Relaxed structures from a DFT study of interstitial Ir in Al3Ir (P63/mmc)

They can include metastable forms and reference structures, such as a clean host or a free molecule. Learned potentials proposed many of the starting structures, and made any amorphous part.

A periodic cell (Al108Ir37), relaxed in r2SCAN:
145
Lattice="6.4076 -11.0984 0 -12.8153 0 0 0 0 -15.4911" pbc="T T T"
Al -0.2 -9.816 -14.926
Al -4.18 -2.593 -14.942
Al -0.055 -2.49 -14.856
Al -8.586 -2.34 -14.89
Al -4.133 -9.999 -14.758
Al 4.171 -9.728 -14.765
Al 2.297 -6.279 -14.82
Al -6.621 -6.149 -14.792
Al -1.993 -6.032 -14.848
Ir -6.312 -8.689 -14.017
Al -4.206 -7.335 -13.877
Al -6.428 -3.701 -13.558
Al 2.145 -3.742 -13.612
Ir -10.668 -1.303 -13.556
Al -4.315 -0.001 -13.63
Al -0.018 -0.02 -13.551
Ir -2.083 -8.62 -13.532
Ir 2.159 -8.623 -13.501
Al 0.037 -7.385 -13.533
Ir -8.552 -4.97 -13.52
Ir -4.266 -4.875 -13.516
Ir 0 -4.922 -13.544
Ir -6.461 -1.222 -13.54
Ir -2.188 -1.24 -13.52
Al -2.176 -11.082 -13.359
Al -2.13 -3.684 -13.417
Al -8.372 -7.51 -13.128
Al 0.037 -9.853 -12.267
Al -8.574 -2.521 -12.254
Al -4.337 -2.417 -12.283
Al -4.536 -9.57 -12.16
Al -2.209 -6.237 -12.23
Al 2.154 -6.156 -12.211
Al 0.063 -2.454 -12.225
Al 4.294 -9.969 -12.084
Al -6.213 -6.281 -12.138
Ir -6.626 -8.566 -11.126
Al -2.128 -8.697 -10.988
Al 2.099 -8.646 -10.958
Al -8.483 -4.931 -10.984
Al -0.04 -4.947 -10.991
Al -4.239 -4.832 -10.973
Al -2.185 -1.344 -10.979
Al -6.469 -1.216 -10.995
Al -10.631 -1.148 -11.019
Al -6.453 -10.986 -9.938
Al -4.39 -7.427 -9.922
Al -8.51 -7.429 -9.849
Ir -0.026 -9.873 -9.694
Ir -2.176 -6.178 -9.686
Ir 2.122 -6.163 -9.676
Al -10.68 -3.681 -9.706
Al -6.417 -3.656 -9.667
Ir -4.281 -2.469 -9.703
Ir -8.549 -2.447 -9.697
Ir -0.016 -2.437 -9.69
Al -4.32 -0.022 -9.699
Ir -4.229 -9.892 -9.608
Al -0.022 -7.408 -9.635
Ir -6.427 -6.049 -9.556
Al -2.142 -3.705 -9.584
Al -8.546 -0.003 -9.604
Ir 4.144 -9.916 -9.526
Al -6.423 -8.633 -8.506
Al -2.264 -8.585 -8.364
Al -8.532 -4.979 -8.355
Al -4.319 -5.025 -8.361
Al 0.023 -4.92 -8.358
Al -10.779 -1.178 -8.393
Al -6.394 -1.234 -8.351
Al -2.098 -1.152 -8.37
Al 2.195 -8.65 -8.335
Al -0.059 -9.823 -7.154
Al -4.205 -2.511 -7.169
Al -8.594 -2.437 -7.16
Al 4.38 -9.856 -7.06
Al -4.37 -9.842 -7.069
Al -6.397 -6.261 -7.077
Al -2.158 -6.161 -7.102
Al 2.146 -6.187 -7.113
Al -0.023 -2.417 -7.101
Al 2.133 -11.084 -5.904
Al -6.418 -3.708 -5.892
Al -2.152 -11.089 -5.776
Ir -6.436 -8.622 -5.818
Ir -2.076 -8.642 -5.818
Ir 2.127 -8.618 -5.785
Al 0.008 -7.387 -5.793
Ir -8.554 -4.939 -5.793
Ir -4.262 -4.87 -5.824
Ir 0.019 -4.94 -5.82
Al 2.137 -3.718 -5.833
Ir -10.637 -1.287 -5.846
Ir -2.182 -1.264 -5.837
Ir -6.418 -1.229 -5.815
Al 4.266 -7.402 -5.746
Al -2.111 -3.707 -5.744
Al -4.255 -7.388 -5.594
Al -12.799 -0.019 -5.534
Al -4.352 -2.415 -4.562
Al 0.081 -9.876 -4.523
Al 4.272 -9.941 -4.468
Al -6.332 -6.15 -4.481
Al -2.158 -6.202 -4.467
Al 2.125 -6.147 -4.457
Al -8.494 -2.534 -4.524
Al 0.064 -2.456 -4.458
Al -4.297 -9.779 -4.444
Al -2.23 -1.382 -3.288
Al -10.48 -1.215 -3.305
Al -1.986 -8.738 -3.226
Al -6.513 -8.595 -3.162
Al 2.202 -8.611 -3.23
Al -8.494 -4.998 -3.241
Al -0.064 -4.917 -3.244
Al -4.24 -4.747 -3.238
Al -6.459 -1.203 -3.243
Al -4.176 -7.328 -2.817
Al 0 -0.145 -2.771
Ir 0.052 -9.892 -1.961
Ir 4.217 -9.906 -1.956
Ir -6.415 -6.063 -1.975
Al -10.648 -3.706 -2.002
Ir -4.286 -2.42 -1.987
Al -4.268 -0.013 -1.979
Ir -4.27 -9.884 -1.941
Al 0.026 -7.421 -1.882
Ir 2.203 -6.195 -1.889
Ir -2.042 -6.121 -1.943
Al -6.385 -3.652 -1.891
Ir -0.002 -2.579 -1.929
Ir -8.529 -2.435 -1.94
Al -2.119 -11.054 -1.747
Al -8.462 -7.444 -1.727
Al -2.177 -3.692 -1.745
Al -10.902 -1.19 -0.676
Al -6.492 -10.067 -0.572
Al 2.084 -8.698 -0.601
Al -2.597 -8.282 -0.608
Al -5.315 -7.893 -0.634
Al -4.274 -5.387 -0.59
Al 0.143 -4.947 -0.619
Al -8.557 -4.846 -0.617
Al -6.336 -1.225 -0.593
Al -2.012 -1.104 -0.626

A periodic cell (Al108Ir37), relaxed in r2SCAN:
145
Lattice="6.4076 -11.0984 0 -12.8153 0 0 0 0 -15.4911" pbc="T T T"
Al -4.302 -9.87 -14.864
Al 0.007 -9.854 -14.868
Al -6.327 -6.083 -14.909
Al -2.157 -6.135 -14.881
Al 2.085 -6.095 -14.889
Al -8.536 -2.486 -14.861
Al 0.016 -2.425 -14.866
Al 4.303 -9.917 -14.848
Al -4.282 -2.495 -14.802
Al -8.543 -7.395 -13.624
Al -4.271 -7.404 -13.57
Ir -8.542 -4.929 -13.551
Ir -4.268 -4.936 -13.589
Ir 0.004 -4.921 -13.57
Al -2.13 -3.696 -13.584
Ir -10.674 -1.235 -13.561
Ir -6.41 -8.637 -13.526
Ir -2.133 -8.635 -13.543
Ir 2.136 -8.632 -13.526
Al 0.001 -7.393 -13.547
Al -10.678 -3.692 -13.544
Al -6.405 -3.7 -13.514
Ir -6.411 -1.237 -13.51
Ir -2.122 -1.231 -13.517
Al -12.807 -0.003 -13.489
Al -8.541 -0.002 -13.545
Al -4.269 -0.004 -13.526
Al -6.435 -6.224 -12.264
Al -2.137 -6.182 -12.273
Al 0.003 -9.869 -12.216
Al -4.266 -9.847 -12.23
Al 4.274 -9.831 -12.211
Al 2.165 -6.179 -12.25
Al -8.548 -2.48 -12.211
Al -4.245 -2.474 -12.202
Al -0.01 -2.495 -12.226
Al -4.303 -5.021 -11.055
Al -2.149 -8.629 -10.967
Al -8.512 -5.005 -10.968
Al 0.002 -4.998 -11.025
Al -6.402 -1.257 -10.96
Al -10.703 -1.208 -10.991
Al -2.106 -1.197 -10.97
Al -6.411 -8.636 -10.923
Al 2.162 -8.608 -10.946
Ir -2.098 -6.168 -9.766
Al -10.67 -3.707 -9.752
Al -2.146 -3.711 -9.763
Ir -4.248 -9.977 -9.709
Ir 0.006 -9.893 -9.669
Ir 4.262 -9.932 -9.668
Ir -6.4 -6.164 -9.738
Ir 2.086 -6.149 -9.707
Ir -8.529 -2.491 -9.664
Ir -4.278 -2.468 -9.681
Ir -0.005 -2.484 -9.684
Al -8.518 -0.034 -9.656
Al -4.276 -0.011 -9.676
Al -0.003 -7.431 -9.627
Al -6.405 -3.72 -9.639
Al 0 -0.014 -9.565
Al -4.264 -7.464 -9.511
Al 4.264 -7.42 -9.426
Al -4.232 -4.975 -8.512
Al -0.004 -4.852 -8.421
Al -10.63 -1.363 -8.355
Al -2.188 -8.657 -8.32
Al 2.189 -8.655 -8.311
Al -6.41 -8.542 -8.28
Al -8.59 -4.99 -8.335
Al -2.212 -1.332 -8.344
Al -6.356 -1.239 -8.305
Al -2.018 -6.072 -7.163
Al -4.347 -10.068 -7.136
Al 4.339 -10.043 -7.069
Al 0.006 -9.824 -7.114
Al 1.967 -6.119 -7.12
Al -8.403 -2.569 -7.086
Al -0.047 -2.439 -7.088
Al -6.39 -5.975 -7.03
Al -4.336 -2.626 -7.036
Al -4.174 -7.524 -6.63
Al 4.195 -7.427 -6.647
Ir -4.175 -5.085 -6.148
Ir -0.016 -4.875 -5.866
Ir -2.05 -8.713 -5.79
Ir 2.048 -8.653 -5.789
Ir -6.414 -8.635 -5.767
Ir -8.577 -4.869 -5.799
Al 2.115 -3.696 -5.777
Ir -10.698 -1.255 -5.818
Ir -2.124 -1.285 -5.806
Al -8.545 -0.05 -5.818
Al -4.244 -0.025 -5.777
Al -0.034 -7.332 -5.653
Ir -6.384 -1.289 -5.746
Al 6.393 -11.094 -5.584
Al -2.213 -3.742 -5.606
Al -6.219 -3.902 -5.243
Al -0.018 -9.919 -4.519
Al -4.196 -9.499 -4.503
Al 2.475 -6.354 -4.49
Al -2.449 -6.229 -4.463
Al -0.027 -2.522 -4.454
Al -8.537 -2.416 -4.497
Al 4.207 -9.274 -4.445
Al -7.592 -6.722 -4.408
Al -5.135 -6.648 -4.418
Al -4.187 -2.347 -4.326
Al 0.036 -5.093 -3.338
Ir -4.23 -4.628 -3.342
Al -10.723 -1.105 -3.292
Al -2.07 -0.966 -3.283
Al -6.35 -8.743 -3.151
Al -2.019 -8.589 -3.23
Al 1.97 -8.629 -3.211
Al -8.616 -4.744 -3.197
Al -6.386 -1.188 -3.202
Al 4.207 -7.381 -2.164
Al -2.185 -3.655 -2.241
Al -4.222 -7.352 -2.075
Al -6.311 -3.714 -2.145
Al -2.113 -11.091 -1.928
Al 2.139 -11.021 -1.872
Ir -4.245 -9.896 -1.904
Ir -0.007 -9.825 -1.924
Ir 4.28 -9.846 -1.879
Ir -6.449 -6.203 -1.92
Ir -2.043 -6.175 -1.867
Ir 2.091 -6.107 -1.916
Al 2.095 -3.649 -1.927
Ir -8.527 -2.456 -1.922
Ir -0.02 -2.413 -1.919
Al -6.406 -11.074 -1.785
Al 0.02 -7.38 -1.789
Ir -4.287 -2.289 -1.733
Al -4.213 -4.881 -0.788
Al -0.09 -4.833 -0.681
Al -2.19 -8.612 -0.612
Al 2.231 -8.573 -0.585
Al -6.443 -8.522 -0.589
Al -8.501 -4.968 -0.633
Al -6.388 -1.276 -0.586
Al -2.172 -1.307 -0.624
Al -10.639 -1.228 -0.64

A periodic cell (Al108Ir37), relaxed in r2SCAN:
145
Lattice="6.4076 -11.0984 0 -12.8153 0 0 0 0 -15.4911" pbc="T T T"
Al -4.257 -9.852 -14.872
Al -0.037 -9.948 -14.898
Al 4.258 -9.865 -14.879
Al -2.248 -6.137 -14.918
Al 2.168 -6.117 -14.858
Al -8.588 -2.474 -14.877
Al -4.285 -2.503 -14.891
Al 0.016 -2.495 -14.876
Al -6.38 -6.164 -14.812
Ir -2.14 -8.636 -13.561
Al -0.004 -7.403 -13.635
Ir -4.271 -4.93 -13.598
Al -6.414 -3.699 -13.596
Al -2.132 -3.698 -13.577
Ir -10.681 -1.23 -13.573
Ir -6.42 -1.238 -13.579
Ir -2.135 -1.231 -13.553
Al -8.551 -0.005 -13.553
Al -4.278 -0.004 -13.559
Al 0 0.001 -13.558
Ir -6.403 -8.636 -13.521
Ir 2.135 -8.635 -13.537
Al -8.542 -7.397 -13.532
Al -4.272 -7.399 -13.526
Ir -8.552 -4.925 -13.528
Ir 0.005 -4.935 -13.537
Al -10.681 -3.694 -13.501
Al -0.002 -9.835 -12.259
Al -2.072 -6.164 -12.273
Al -4.259 -2.461 -12.283
Al -4.259 -9.865 -12.221
Al 4.273 -9.866 -12.226
Al 2.103 -6.183 -12.221
Al -6.412 -6.139 -12.213
Al -8.513 -2.465 -12.236
Al -0.017 -2.472 -12.242
Al -4.176 -4.916 -11.064
Al -6.391 -8.616 -10.971
Al -2.09 -8.572 -10.978
Al 2.103 -8.623 -10.957
Al -8.59 -4.929 -10.981
Al -10.688 -1.268 -11.002
Al -2.132 -1.252 -10.978
Al -6.354 -1.202 -11.035
Al 0.003 -4.933 -10.933
Al -2.134 -11.089 -9.761
Al -6.393 -3.706 -9.774
Ir -4.289 -2.435 -9.777
Al -6.391 -11.061 -9.67
Ir 0.01 -9.92 -9.716
Ir -4.257 -9.842 -9.673
Ir 4.292 -9.848 -9.68
Al -8.533 -7.4 -9.684
Ir -6.404 -6.174 -9.692
Ir -2.142 -6.163 -9.748
Ir 2.197 -6.144 -9.678
Ir -8.526 -2.464 -9.694
Ir 0.086 -2.39 -9.724
Al 2.165 -11.088 -9.639
Al -4.256 -7.388 -9.649
Al -10.667 -3.696 -9.575
Al -2.082 -3.663 -9.514
Al 0.022 -7.398 -9.438
Al -4.256 -4.879 -8.522
Al -8.42 -4.952 -8.354
Al -6.475 -1.28 -8.431
Al -10.593 -1.127 -8.365
Al -6.429 -8.588 -8.316
Al -2.064 -8.645 -8.346
Al 2.125 -8.579 -8.322
Al -0.075 -4.988 -8.289
Al -2.088 -1.267 -8.331
Al -4.409 -2.413 -7.176
Al 0.212 -2.437 -7.156
Al 0.038 -10.038 -7.127
Al 4.231 -9.882 -7.125
Al -4.253 -9.691 -7.097
Al 2.259 -6.028 -7.078
Al -8.546 -2.523 -7.099
Al -2.311 -6.248 -7.041
Al -6.238 -6.148 -7.048
Al 0.061 -7.453 -6.657
Al -2.077 -3.553 -6.643
Ir -4.19 -4.776 -6.158
Ir -6.45 -1.28 -5.875
Al -6.366 -11.076 -5.837
Ir -2.175 -8.698 -5.809
Ir 2.198 -8.698 -5.8
Ir -6.37 -8.586 -5.758
Al -8.535 -7.365 -5.782
Ir -8.504 -4.901 -5.817
Ir 0.001 -4.937 -5.775
Ir -10.658 -1.248 -5.826
Ir -2.111 -1.12 -5.801
Al -8.54 -0.026 -5.784
Al -4.315 -0.063 -5.666
Al -6.336 -3.748 -5.631
Al 2.14 -3.723 -5.599
Al -4.188 -7.137 -5.253
Al -4.322 -9.887 -4.508
Al 4.328 -9.861 -4.529
Al -0.005 -9.473 -4.498
Al 1.649 -6.522 -4.454
Al -4.08 -2.702 -4.475
Al -0.324 -2.567 -4.522
Al -8.482 -2.47 -4.465
Al -1.067 -6.914 -4.417
Al -2.354 -4.818 -4.431
Al -6.547 -6.149 -4.338
Al -8.807 -5.016 -3.294
Ir -4.551 -5.047 -3.349
Al -10.76 -1.334 -3.299
Al -6.294 -1.121 -3.346
Al -2.264 -8.795 -3.207
Al 2.221 -8.778 -3.221
Al -6.459 -8.636 -3.213
Al 0.064 -4.823 -3.163
Al -2.23 -1.167 -3.243
Al -6.421 -3.765 -2.252
Al 0.017 -7.466 -2.177
Al -4.307 -7.31 -2.158
Al -2.203 -3.686 -2.071
Al 6.389 -11.085 -1.943
Ir -4.289 -9.859 -1.933
Ir -0.027 -9.935 -1.925
Ir 4.241 -9.895 -1.935
Al 4.203 -7.438 -1.878
Ir -2.082 -6.186 -1.929
Ir 2.116 -6.172 -1.89
Ir -8.58 -2.512 -1.93
Ir -4.31 -2.385 -1.875
Ir 0.011 -2.432 -1.918
Al -8.566 -0.062 -1.93
Al 2.11 -11.094 -1.805
Al 2.114 -3.713 -1.798
Ir -6.553 -6.269 -1.745
Al -4.351 -4.912 -0.794
Al -6.446 -1.364 -0.689
Al -6.378 -8.597 -0.598
Al -2.126 -8.577 -0.643
Al 2.035 -8.584 -0.596
Al -0.073 -5.025 -0.6
Al -8.461 -4.928 -0.635
Al -2.127 -1.288 -0.623
Al -10.707 -1.204 -0.649

A periodic cell (Al108Ir37), relaxed in r2SCAN:
145
Lattice="6.4076 -11.0984 0 -12.8153 0 0 0 0 -15.4911" pbc="T T T"
Al -0.05 -9.892 -14.862
Al -6.683 -6.304 -14.853
Al -2.037 -6.022 -14.923
Al -4.189 -2.494 -14.852
Al -8.582 -2.417 -14.856
Al -4.165 -9.918 -14.787
Al 4.199 -9.668 -14.807
Al 2.269 -6.245 -14.823
Al -0.007 -2.667 -14.839
Al -4.27 -7.278 -14.501
Al -0.063 -0.096 -14.391
Ir -6.3 -8.745 -13.815
Ir -2.1 -8.586 -13.559
Ir 2.106 -8.607 -13.563
Al 0.005 -7.402 -13.598
Ir 0.029 -5.001 -13.621
Al -6.41 -3.726 -13.622
Ir -10.65 -1.337 -13.553
Al 2.158 -11.068 -13.501
Ir -8.533 -4.985 -13.518
Ir -4.237 -4.863 -13.513
Al 2.128 -3.765 -13.481
Ir -2.2 -1.291 -13.523
Ir -6.44 -1.215 -13.525
Al -2.194 -11.059 -13.383
Al -2.067 -3.72 -13.369
Al -8.413 -7.544 -13.006
Al -2.246 -6.266 -12.266
Al -8.501 -2.53 -12.251
Al -5.312 -10.516 -12.153
Al 4.835 -10.179 -12.166
Al 0.042 -9.822 -12.244
Al -4.314 -8.256 -12.192
Al -6.235 -6.171 -12.17
Al 2.094 -6.208 -12.204
Al -4.35 -2.471 -12.244
Al -0.023 -1.932 -12.186
Al 2.284 -8.755 -11.05
Al -0.066 -4.803 -11.09
Al -2.087 -8.72 -10.973
Ir -6.563 -8.393 -11.039
Al -8.521 -4.955 -10.98
Al -4.223 -4.892 -10.955
Al -6.445 -1.18 -10.981
Al -10.546 -1.338 -10.95
Al -2.29 -1.298 -10.939
Al -0.049 -0.005 -9.917
Al -8.493 -7.418 -9.798
Al 0.026 -7.394 -9.778
Ir -4.237 -9.895 -9.693
Ir -0.032 -9.871 -9.668
Al -4.346 -7.378 -9.715
Ir -2.127 -6.165 -9.67
Ir 2.165 -6.187 -9.662
Al -6.421 -3.638 -9.703
Ir -4.284 -2.456 -9.654
Ir -8.556 -2.445 -9.666
Al -2.15 -11.097 -9.607
Ir 4.167 -9.94 -9.571
Al -2.153 -3.707 -9.584
Al 2.142 -3.734 -9.641
Ir -0.005 -2.532 -9.646
Al -4.33 -0.009 -9.607
Ir -6.419 -5.999 -9.502
Al -6.449 -8.687 -8.492
Al -2.153 -8.571 -8.375
Al 2.15 -8.599 -8.4
Al 0.012 -4.989 -8.42
Al -10.798 -1.19 -8.364
Al -8.511 -4.963 -8.348
Al -4.345 -4.936 -8.326
Al -6.432 -1.25 -8.338
Al -2.079 -1.181 -8.334
Al -4.299 -9.817 -7.167
Al 0 -9.857 -7.129
Al 4.257 -9.824 -7.095
Al -6.428 -6.236 -7.071
Al 2.146 -6.164 -7.12
Al -2.152 -6.128 -7.133
Al -8.601 -2.466 -7.124
Al -4.25 -2.452 -7.103
Al -0.019 -2.535 -7.119
Al -0.004 -0.014 -5.859
Al 2.129 -11.097 -5.775
Ir -6.411 -8.645 -5.819
Ir -2.143 -8.634 -5.814
Ir 2.124 -8.629 -5.805
Al -4.275 -7.398 -5.793
Al -0.009 -7.401 -5.843
Al 4.263 -7.403 -5.764
Ir -8.562 -4.936 -5.779
Ir -4.274 -4.929 -5.765
Ir -0.008 -4.942 -5.835
Al -6.421 -3.703 -5.824
Al -2.14 -3.704 -5.752
Al 2.123 -3.71 -5.79
Ir -10.687 -1.246 -5.805
Ir -6.418 -1.233 -5.797
Ir -2.142 -1.243 -5.774
Al -8.555 -0.002 -5.813
Al -4.284 -9.887 -4.523
Al 4.307 -9.906 -4.477
Al -0.023 -9.841 -4.483
Al -2.133 -6.191 -4.508
Al 2.107 -6.176 -4.478
Al -6.391 -6.146 -4.472
Al -8.555 -2.478 -4.476
Al -4.287 -2.487 -4.459
Al 0.006 -2.439 -4.488
Al 2.18 -8.663 -3.253
Al -6.365 -8.639 -3.259
Al -0.049 -4.905 -3.272
Al -2.207 -8.633 -3.233
Al -8.539 -4.977 -3.238
Al -4.232 -4.979 -3.195
Al -2.118 -1.261 -3.196
Al -10.693 -1.202 -3.225
Al -6.423 -1.216 -3.235
Ir -4.239 -9.897 -2.004
Ir 4.224 -9.872 -1.953
Al 0.019 -7.428 -2.014
Ir -6.46 -6.129 -1.958
Ir -2.054 -6.15 -1.998
Al -10.661 -3.712 -1.98
Al -6.412 -3.694 -1.966
Ir 0.008 -2.555 -1.96
Ir 0.013 -9.891 -1.932
Al 4.286 -7.426 -1.878
Ir 2.163 -6.189 -1.933
Ir -8.536 -2.469 -1.922
Ir -4.292 -2.473 -1.918
Al -8.539 -0.005 -1.875
Al -4.273 -0.026 -1.917
Al -2.154 -3.708 -1.827
Al -0.004 -0.041 -1.764
Al -4.261 -7.381 -1.722
Al -6.348 -8.718 -0.704
Al 0.118 -5.017 -0.668
Al -2.155 -8.559 -0.602
Al 2.079 -8.645 -0.624
Al -8.559 -4.881 -0.61
Al -6.384 -1.269 -0.586
Al -10.76 -1.25 -0.594
Al -2.082 -1.165 -0.553
Al -4.387 -4.979 -0.55

A periodic cell (Al108Ir37), relaxed in r2SCAN:
145
Lattice="6.4076 -11.0984 0 -12.8153 0 0 0 0 -15.4911" pbc="T T T"
Al -4.284 -9.87 -14.914
Al -0.018 -9.852 -14.879
Al 4.344 -9.781 -14.88
Al -6.454 -6.26 -14.861
Al -2.125 -6.145 -14.866
Al -4.229 -2.472 -14.871
Al -0.004 -2.483 -14.857
Al -8.549 -2.439 -14.874
Al 2.242 -6.221 -14.841
Ir -6.325 -8.703 -13.939
Al 2.154 -11.063 -13.595
Ir -2.116 -8.593 -13.563
Al -4.301 -7.375 -13.559
Al 0.026 -7.389 -13.555
Ir 0.007 -4.945 -13.562
Al -6.402 -3.687 -13.598
Al 2.143 -3.732 -13.559
Ir -10.625 -1.302 -13.604
Ir -2.188 -1.268 -13.576
Ir -6.416 -1.194 -13.556
Al -2.172 -11.06 -13.527
Ir 2.169 -8.602 -13.541
Ir -8.519 -4.933 -13.538
Ir -4.263 -4.898 -13.535
Al -2.116 -3.702 -13.494
Al 0.008 -0.028 -13.55
Al -8.382 -7.441 -13.26
Al 0.006 -9.862 -12.263
Al -8.535 -2.456 -12.262
Al -4.302 -2.415 -12.256
Al 4.303 -9.841 -12.199
Al -4.412 -9.698 -12.241
Al -2.163 -6.176 -12.243
Al 2.166 -6.152 -12.23
Al 0.026 -2.377 -12.218
Al -6.332 -6.097 -12.149
Ir -6.552 -8.371 -11.145
Al -2.118 -8.641 -11.018
Al 2.082 -8.621 -11.004
Al -8.502 -4.857 -10.986
Al -0.017 -4.916 -11.018
Al -4.256 -4.816 -10.975
Al -2.184 -1.279 -10.986
Al -10.618 -1.206 -11.025
Al -6.436 -1.212 -11
Al -6.424 -10.863 -10.922
Al -4.398 -7.417 -10.02
Al -8.503 -7.415 -9.929
Al -2.145 -11.058 -9.68
Al 2.113 -11.069 -9.731
Ir -0.015 -9.842 -9.707
Ir -2.187 -6.177 -9.705
Ir 2.136 -6.17 -9.69
Al -10.673 -3.69 -9.711
Ir 0.002 -2.452 -9.672
Ir -8.544 -2.418 -9.687
Ir -4.278 -2.428 -9.68
Ir 4.267 -9.966 -9.595
Ir -4.312 -9.939 -9.649
Al -0.023 -7.379 -9.639
Al -2.14 -3.696 -9.63
Al -6.411 -3.616 -9.619
Ir -6.431 -5.992 -9.538
Al -6.414 -8.472 -8.537
Al -0.018 -0.037 -8.49
Al -2.277 -8.577 -8.398
Al 2.223 -8.617 -8.384
Al -8.549 -4.993 -8.367
Al -4.303 -5.035 -8.363
Al 0.022 -4.887 -8.375
Al -6.405 -1.165 -8.359
Al -10.562 -1.303 -8.343
Al -2.31 -1.26 -8.314
Al -0.025 -9.773 -7.168
Al -4.373 -9.873 -7.148
Al 4.357 -9.839 -7.119
Al -6.435 -6.162 -7.077
Al 2.12 -6.171 -7.129
Al -2.111 -6.145 -7.142
Al -8.489 -2.507 -7.117
Al -4.336 -2.537 -7.113
Al -0.023 -2.405 -7.134
Al -2.125 -11.082 -5.86
Al 2.117 -11.086 -5.883
Al -4.264 -7.399 -5.856
Al -0.005 -0.018 -5.911
Ir -6.412 -8.57 -5.818
Ir -2.124 -8.613 -5.832
Ir 2.117 -8.617 -5.817
Al -0.003 -7.384 -5.782
Al 4.255 -7.399 -5.802
Ir -8.554 -4.937 -5.794
Ir -4.273 -4.937 -5.794
Ir -0.003 -4.935 -5.813
Al -2.139 -3.707 -5.8
Al 2.13 -3.704 -5.835
Ir -10.605 -1.269 -5.769
Ir -6.413 -1.242 -5.81
Al -6.414 -3.71 -5.735
Ir -2.216 -1.273 -5.749
Al -4.274 -9.89 -4.546
Al 0.014 -9.875 -4.514
Al 4.26 -9.921 -4.523
Al -6.388 -6.185 -4.489
Al -2.155 -6.171 -4.494
Al 2.135 -6.147 -4.482
Al -8.568 -2.455 -4.491
Al -4.26 -2.434 -4.486
Al 0.009 -2.434 -4.504
Al -6.418 -8.658 -3.333
Al -2.132 -8.655 -3.277
Al 2.153 -8.631 -3.263
Al -10.662 -1.226 -3.253
Al -6.417 -1.238 -3.255
Al -8.521 -4.931 -3.248
Al -4.267 -4.901 -3.243
Al -0.021 -4.912 -3.25
Al -2.136 -1.26 -3.232
Ir -4.254 -9.87 -2.013
Ir 4.27 -9.871 -1.987
Al -4.266 -7.394 -1.995
Al 0.008 -7.399 -1.951
Ir -6.401 -6.147 -1.962
Al -4.27 -0.002 -1.958
Al 0.007 -0.011 -1.988
Ir 0.006 -9.866 -1.942
Al -8.53 -7.399 -1.934
Ir -2.132 -6.168 -1.936
Ir 2.153 -6.172 -1.924
Al -10.666 -3.705 -1.946
Al -6.401 -3.69 -1.931
Al -2.134 -3.702 -1.873
Ir -8.534 -2.464 -1.932
Ir -4.27 -2.463 -1.925
Ir 0.008 -2.478 -1.941
Al -8.534 -0.001 -1.927
Al -6.369 -8.646 -0.795
Al 2.148 -8.651 -0.615
Al -2.146 -8.611 -0.632
Al -4.309 -4.957 -0.597
Al 0.055 -4.963 -0.605
Al -8.515 -4.917 -0.604
Al -10.691 -1.242 -0.635
Al -6.387 -1.233 -0.611
Al -2.122 -1.185 -0.61
